Relaxed surfaces of CdCa2O3 (I4/mmm)

Miller indices refer to the conventional cell with roughly a = 3.4 Å, c = 14.3 Å. A slab's termination, or an adsorbate's site, needn't be the most stable one. Unless it was free, the lattice is the bulk crystal's, which may come from another functional.

A (001) slab (4 Ca, 2 Cd and 6 O atoms), relaxed in r2SCAN+rVV10:
12
Lattice="3.3621 0 0 0 3.3621 0 0 0 26.8417" pbc="T T F"
O 0 0 7.56
Ca 1.681 1.681 7.591
Cd 0 0 9.883
O 1.681 1.681 9.878
O 0 0 12.246
Ca 1.681 1.681 12.202
Ca 0 0 14.64
O 1.681 1.681 14.595
O 0 0 16.964
Cd 1.681 1.681 16.959
Ca 0 0 19.251
O 1.681 1.681 19.281

A (110) slab (10 Ca, 5 Cd and 15 O atoms), relaxed in r2SCAN+rVV10:
30
Lattice="4.7547 0 0 -2.3773 7.0863 0 0 0 24.5293" pbc="T T F"
O 0 2.336 7.533
Ca 2.377 2.319 7.511
Ca 0 4.768 7.511
O 2.377 4.751 7.533
Cd 0 0 7.583
O 2.377 0 7.552
O 0 0 9.933
Cd 2.377 0 9.886
Ca 0 2.327 9.891
O 2.377 2.376 9.86
O 0 4.71 9.86
Ca 2.377 4.76 9.891
Cd 0 0 12.265
O 2.377 0 12.265
Ca 2.377 2.324 12.265
O 0 2.385 12.265
O 2.377 4.701 12.265
Ca 0 4.763 12.265
O 0 0 14.597
Cd 2.377 0 14.643
Ca 0 2.327 14.638
Ca 2.377 4.76 14.638
O 2.377 2.376 14.669
O 0 4.71 14.669
Cd 0 0 16.946
O 2.377 0 16.977
O 0 2.336 16.996
Ca 2.377 2.319 17.019
Ca 0 4.768 17.019
O 2.377 4.751 16.996
